Relaxed structures: RbAgC2

In RbAgC2, one C atom in 16 was replaced by N, Si or As. All runs used one cell of 32 atoms, in which the atoms and the lattice relaxed.

N substituting for C in RbAgC2 (P4/mmm), 1 in 16, relaxed in r2SCAN:
{"group": "I4mm", "cell": {"a": 12.671, "c": 10.552}, "sites": [["Ag", "2a", 0, 0, 0.2553], ["Ag", "2a", 0, 0, 0.7555], ["Ag", "4b", 0, 0.5, 0.2495], ["Ag", "8c", 0.2497, 0.2497, 0.2481], ["C", "2a", 0, 0, 0.0631], ["C", "2a", 0, 0, 0.4473], ["C", "2a", 0, 0, 0.5655], ["C", "4b", 0, 0.5, 0.0582], ["C", "4b", 0, 0.5, 0.4407], ["C", "8c", 0.2479, 0.2479, 0.0569], ["C", "8c", 0.248, 0.248, 0.9392], ["N", "2a", 0, 0, 0.9511], ["Rb", "8d", 0, 0.2494, 0.4994], ["Rb", "8d", 0, 0.2555, 0.9979]]}

N substituting for C in RbAgC2 (P4/mmm), 1 in 16, relaxed in PBEsol:
{"group": "I4mm", "cell": {"a": 12.563, "c": 10.479}, "sites": [["Ag", "2a", 0, 0, 0.2529], ["Ag", "2a", 0, 0, 0.7539], ["Ag", "4b", 0, 0.5, 0.2501], ["Ag", "8c", 0.2495, 0.2495, 0.2485], ["C", "2a", 0, 0, 0.0613], ["C", "2a", 0, 0, 0.4446], ["C", "2a", 0, 0, 0.5643], ["C", "4b", 0, 0.5, 0.0596], ["C", "4b", 0, 0.5, 0.4406], ["C", "8c", 0.2479, 0.2479, 0.0581], ["C", "8c", 0.2481, 0.2481, 0.9389], ["N", "2a", 0, 0, 0.9478], ["Rb", "8d", 0, 0.2496, 0.4992], ["Rb", "8d", 0, 0.2566, 0.999]]}

As substituting for C in RbAgC2 (P4/mmm), 1 in 16, spin-polarized, relaxed in r2SCAN:
32
Lattice="8.8057 0.1873 4.8929 -0.3035 9.2967 5.7285 -0.1878 -8.8065 4.8938" pbc="T T T"
Ag 2.004 2.486 3.391
C 2.046 -2.031 4.263
Rb 4.247 0.241 4.838
Rb -0.171 -4.335 5.143
C 6.47 -1.981 5.415
C 1.736 2.753 5.373
Rb 4.211 4.753 5.392
C 2.008 -2.022 5.505
C 6.51 2.481 5.504
C 1.947 7.062 5.914
As 2.817 -7.32 6.326
C 1.739 2.749 6.61
Ag 1.899 -1.962 7.54
Ag 6.447 -1.959 7.456
Ag 6.449 2.589 7.54
Ag 1.862 7.203 7.952
Ag 1.737 2.75 8.604
C 6.331 -6.364 9.156
C 6.4 -1.912 9.497
C 1.789 -1.831 9.569
C 6.318 2.699 9.568
Rb 4.186 0.302 9.683
C 6.199 7.283 9.902
Rb 8.542 0.465 10.285
Rb 4.02 5.029 10.463
Rb 8.4 5.082 10.536
C 1.828 2.659 10.595
C 6.331 -1.843 10.735
C 6.232 2.728 10.807
Ag 6.155 -1.667 12.762
Ag 6.091 2.813 12.846
Rb 8.265 0.655 15.357

As substituting for C in RbAgC2 (P4/mmm), 1 in 16, spin-polarized, relaxed in PBEsol:
32
Lattice="8.7383 0.1597 4.8746 -0.3072 9.2054 5.6688 -0.1593 -8.7381 4.8738" pbc="T T T"
Ag 2.023 2.419 3.377
C 2.048 -2.002 4.236
Rb 4.241 0.201 4.824
Rb -0.155 -4.301 5.082
C 1.723 2.718 5.329
C 6.436 -1.995 5.388
Rb 4.167 4.701 5.363
C 1.998 -2.009 5.484
C 6.45 2.444 5.484
C 1.929 7.013 5.875
As 2.858 -7.315 6.302
C 1.709 2.732 6.574
Ag 6.414 -1.973 7.405
Ag 1.896 -1.959 7.497
Ag 6.4 2.546 7.497
Ag 1.857 7.165 7.889
Ag 1.732 2.709 8.552
C 6.284 -6.344 9.109
C 6.37 -1.928 9.422
C 1.798 -1.829 9.504
C 6.271 2.643 9.504
Rb 4.179 0.263 9.602
C 6.161 7.178 9.809
Rb 8.479 0.434 10.237
Rb 3.985 4.956 10.386
C 1.853 2.589 10.52
Rb 8.339 5.001 10.455
C 6.301 -1.859 10.668
C 6.167 2.673 10.749
Ag 6.136 -1.694 12.672
Ag 6.016 2.745 12.762
Rb 8.224 0.616 15.26
